Hexagonal Ca3As2 from first principles

This crystal was built from Mg3N2 (P63/mmc; itself a constructed crystal) by replacing Mg by Ca, then replacing N by As.

Method
VASP relaxed the cell in HSE06, with PBE PAW potentials (Ca_sv, As), a 520 eV cutoff, Gaussian smearing of 0.02 eV, 25% exact exchange screened at 0.2 1/Å, and energies, forces and stresses corrected to twice the k-points along each axis by r2SCAN's change. That geometry also served for G0W0@r2SCAN (VASP). A copy was also relaxed with r2SCAN (VASP).

Computing times, on virtual CPUs of a shared Intel Xeon server
Method | k-points | One run
HSE06 (VASP) | 3×3×1 | not given
r2SCAN (VASP) | 6×6×2 | not given
TASK (VASP) | 6×6×2 | not given
mBJ (VASP) | 6×6×2 | not given
GLLB-SC (GPAW) | 6×6×2 | 6.9 min on 2 CPUs
DSH (VASP) | 4×4×1 | not given
G0W0@r2SCAN (VASP) | 4×4×1 | not given
evGW@r2SCAN (VASP) | 4×4×1 | not given
G0W0+BSE (VASP) | 7×7×2 | not given
One run is the wall time to compute the 10-atom cell from scratch, at fixed geometry with those k-points, plus any analysis of its bands, orbitals and charges, which differs between methods. One run of DSH (VASP) leaves out the run for its permittivity. Semilocal runs correct the energies, forces and stresses of HSE06 (VASP) for a coarse k-mesh, and a single run's time leaves them out. The time of a method with +BSE in its name includes its semilocal bands and screening, but not the run whose gap it borrows.

A machine-learned potential finds that this structure, once disturbed, distorts and gains at least 9 meV per atom. The G0W0@r2SCAN gap is rough, as its basis and k-mesh aren't fully converged. Optical values are for the mean permittivity over polarisations, from direct transitions, broadened by 0.1 eV or more, and lack excitons, local fields and phonons. They have a k-mesh of their own (8×8×4), which can leave them a few per cent off. For G0W0@r2SCAN they come from the transitions of r2SCAN, all moved by the difference between the direct gaps, which can jump by a few tenths of an eV where that gap changes its k-point or its bands. For HSE06 they come from its own bands, often on a coarser mesh. The onset of absorption is not the band gap. In tests on known crystals, it was typically 23% too low in PBEsol and 8% too low in r2SCAN, but 9% too high with the hybrid HSE06. The HSE06 k-mesh is coarse, which can put its gap about 0.1 eV off.

Structure
Hexagonal, P63/mmc (No. 194), with a = 4.856 Å, c = 16.204 Å
As 2a (0, 0, 0), 2c (1/3, 2/3, 1/4)
Ca 2b (0, 0, 1/4), 4f (1/3, 2/3, 0.0760)

Stability
At 0 K, PBEsol in the program VASP finds a vibration that is very soft or unstable, though PBEsol in the program GPAW finds no imaginary vibration at the zone centre.

Properties
Band gap (eV): HSE06 gives 1.98, G0W0@r2SCAN gives 2.38, r2SCAN gives 1.76
Formation energy (eV/atom): HSE06 gives −1.181, r2SCAN gives −1.262
Volume per atom (Å³): HSE06 gives 33.10, r2SCAN gives 33.00
Onset of strong absorption (10 per μm), in eV: HSE06 gives 2.86, G0W0@r2SCAN gives 3.29, r2SCAN gives 2.50

In HSE06 the gap is indirect; the conduction edge is mainly As s and Ca s. evGW@r2SCAN tends to overestimate gaps. The self-consistent evGW@r2SCAN in the program VASP gives a band gap of 2.69 eV. GLLB-SC in the program GPAW disagrees on the band gap, giving 3.05 eV. All-electron LDA in the program Elk disagrees on the band gap, giving 1.16 eV.